Relaxed surfaces of GdPtGe (Pnma)

Miller indices refer to the conventional cell with roughly a = 7.1 Å, b = 4.4 Å, c = 7.6 Å. A slab's termination, or an adsorbate's site, needn't be the most stable one. Unless it was free, the lattice is the bulk crystal's, which may come from another functional.

A (010) slab with N added as an adsorbate (8 Gd, 8 Ge, 1 N and 8 Pt atoms, net moment 0.2 μB), relaxed in RPBE with the first 15 atoms held:
25
Lattice="7.2058 0 0 0 7.7158 0 0 0 24.3151" pbc="T T F"
Ge 6.017 3.246 6.502
Pt 1.441 3.189 6.735
Gd 3.628 5.233 6.743
Gd 3.666 2.094 8.471
Gd 0.093 1.451 8.649
Pt 5.661 4.509 8.729
Ge 1.134 4.63 8.683
Ge 4.996 7.063 8.651
Pt 2.226 6.965 8.833
Gd 3.513 5.349 10.819
Pt 5.006 0.649 10.947
Ge 2.278 0.774 10.931
Ge 5.879 3.082 10.878
Pt 1.403 3.207 10.862
Gd 7.116 6.223 10.987
Pt 5.672 4.621 12.927
Gd 3.747 2.354 13.1
Ge 4.769 6.981 13.113
Pt 2.072 7.107 13.102
Ge 1.696 4.596 13.177
Gd 0.103 2.006 13.603
N 0.142 4.203 14.323
Pt 4.998 0.64 15.099
Gd 0.03 6.264 15.11
Ge 2.439 0.632 15.315

A (010) slab with N added as an adsorbate (8 Gd, 8 Ge, 1 N and 8 Pt atoms, net moment 0.2 μB), relaxed in RPBE with the first 15 atoms held:
25
Lattice="7.2058 0 0 0 7.7158 0 0 0 24.3151" pbc="T T F"
Ge 6.017 3.246 6.502
Pt 1.441 3.189 6.735
Gd 3.628 5.233 6.743
Gd 3.666 2.094 8.471
Gd 0.093 1.451 8.649
Pt 5.661 4.509 8.729
Ge 1.134 4.63 8.683
Ge 4.996 7.063 8.651
Pt 2.226 6.965 8.833
Gd 3.513 5.349 10.819
Pt 5.006 0.649 10.947
Ge 2.278 0.774 10.931
Ge 5.879 3.082 10.878
Pt 1.403 3.207 10.862
Gd 7.116 6.223 10.987
Pt 5.791 4.633 12.966
Pt 2.094 7.038 13.008
Ge 1.365 4.48 13.135
Gd 3.718 2.375 13.203
Ge 4.748 6.97 13.177
Gd 0.108 1.666 13.328
N 6.956 0.667 15.241
Pt 4.953 0.79 15.216
Gd 0.159 6.304 15.233
Ge 2.684 0.04 15.407

A (010) slab with N added as an adsorbate (8 Gd, 8 Ge, 1 N and 8 Pt atoms), relaxed in RPBE with the first 15 atoms held:
25
Lattice="7.2058 0 0 0 7.7158 0 0 0 24.3151" pbc="T T F"
Ge 6.017 3.246 6.502
Pt 1.441 3.189 6.735
Gd 3.628 5.233 6.743
Gd 3.666 2.094 8.471
Gd 0.093 1.451 8.649
Pt 5.661 4.509 8.729
Ge 1.134 4.63 8.683
Ge 4.996 7.063 8.651
Pt 2.226 6.965 8.833
Gd 3.513 5.349 10.819
Pt 5.006 0.649 10.947
Ge 2.278 0.774 10.931
Ge 5.879 3.082 10.878
Pt 1.403 3.207 10.862
Gd 7.116 6.223 10.987
Pt 5.879 4.607 12.961
Pt 2.215 7.016 13.006
Ge 1.437 4.528 13.149
Ge 4.855 6.938 13.134
Gd 7.204 1.791 13.27
Gd 3.475 2.196 13.403
N 1.659 0.934 14.529
Gd 0.217 6.571 15.019
Pt 5.159 0.638 15.148
Ge 2.81 0.005 15.772

A (010) slab (8 Gd, 8 Ge and 8 Pt atoms, net moment 0.1 μB), relaxed in RPBE with the first 15 atoms held:
24
Lattice="7.2058 0 0 0 7.7158 0 0 0 24.3151" pbc="T T F"
Ge 6.017 3.246 6.502
Pt 1.441 3.189 6.735
Gd 3.628 5.233 6.743
Gd 3.666 2.094 8.471
Gd 0.093 1.451 8.649
Pt 5.661 4.509 8.729
Ge 1.134 4.63 8.683
Ge 4.996 7.063 8.651
Pt 2.226 6.965 8.833
Gd 3.513 5.349 10.819
Pt 5.006 0.649 10.947
Ge 2.278 0.774 10.931
Ge 5.879 3.082 10.878
Pt 1.403 3.207 10.862
Gd 7.116 6.223 10.987
Pt 5.821 4.613 12.974
Ge 4.725 6.939 13.137
Pt 2.052 7.073 13.086
Gd 3.701 2.403 13.159
Ge 1.392 4.505 13.156
Gd 0.067 1.757 13.318
Pt 5.105 0.678 15.077
Gd 0.034 6.336 15.063
Ge 2.477 0.575 15.32
